Relaxed crystal structures

Sb3O4F (P21/c), relaxed in r2SCAN:
{"group": "P2_1/c", "cell": {"a": 5.657, "b": 4.788, "c": 20.553, "beta": 94.27}, "sites": [["Sb", "4e", 0.1825, 0.0715, 0.0811], ["Sb", "4e", 0.2092, 0.0587, 0.7348], ["Sb", "4e", 0.3102, 0.5186, 0.9282], ["O", "4e", 0.1045, 0.1231, 0.6423], ["O", "4e", 0.0937, 0.6689, 0.7301], ["O", "4e", 0.1173, 0.6968, 0.4689], ["O", "4e", 0.3775, 0.1685, 0.5297], ["F", "4e", 0.3972, 0.6819, 0.3613]]}

Cs3SbH2 (P-1), relaxed in r2SCAN:
{"group": "P-1", "cell": {"a": 5.253, "b": 6.084, "c": 14.452, "alpha": 93.46, "beta": 90.51, "gamma": 89.99}, "sites": [["Cs", "2i", 0.2479, 0.3084, 0.3525], ["Cs", "2i", 0.2504, 0.2081, 0.6159], ["Cs", "2i", 0.2503, 0.737, 0.9077], ["Sb", "2i", 0.2546, 0.7789, 0.182], ["H", "2i", 0.0767, 0.2255, 0.8233], ["H", "2i", 0.2497, 0.7199, 0.5341]]}

Cs3SbH2 (Pnma), relaxed in r2SCAN:
{"group": "Pnma", "cell": {"a": 8.62, "b": 12.385, "c": 8.505}, "sites": [["Cs", "4c", 0.4815, 0.25, 0.0479], ["Cs", "8d", 0.2888, 0.0288, 0.7105], ["Sb", "4c", 0.0505, 0.25, 0.9868], ["H", "4c", 0.8503, 0.25, 0.0134], ["H", "4b", 0, 0, 0.5]]}

SbSe2 (C2/m), relaxed in r2SCAN:
{"group": "C2/m", "cell": {"a": 16.304, "b": 4.088, "c": 12.562, "beta": 123.95}, "sites": [["Sb", "4i", 0.1229, 0, 0.4279], ["Sb", "4i", 0.1839, 0, 0.0687], ["Se", "4i", 0.1679, 0, 0.852], ["Se", "4i", 0.2923, 0, 0.6468], ["Se", "4i", 0.4125, 0, 0.4404], ["Se", "4i", 0.4677, 0, 0.0644]]}

SbSiTe3 (R-3), relaxed in r2SCAN:
{"group": "R-3", "cell": {"a": 7.248, "c": 22.525}, "sites": [["Sb", "6c", 0, 0, 0.1666], ["Si", "6c", 0, 0, 0.4489], ["Te", "18f", 0.0001, 0.3305, 0.5866]]}

Ba3Sb2O (Pbam), relaxed in r2SCAN:
{"group": "Pbam", "cell": {"a": 12.549, "b": 12.809, "c": 5.112}, "sites": [["Ba", "4g", 0.0307, 0.1721, 0], ["Ba", "4g", 0.1807, 0.5174, 0], ["Ba", "4h", 0.244, 0.7399, 0.5], ["Sb", "4h", 0.0117, 0.3883, 0.5], ["Sb", "4h", 0.1117, 0.9786, 0.5], ["O", "4g", 0.2297, 0.1932, 0]]}

K3AlSb2 (Ibam), relaxed in r2SCAN:
{"group": "Ibam", "cell": {"a": 14.902, "b": 8.507, "c": 7.155}, "sites": [["K", "4b", 0.5, 0, 0.25], ["K", "8j", 0.3226, 0.3076, 0], ["Al", "4a", 0, 0, 0.25], ["Sb", "8j", 0.0926, 0.1849, 0]]}
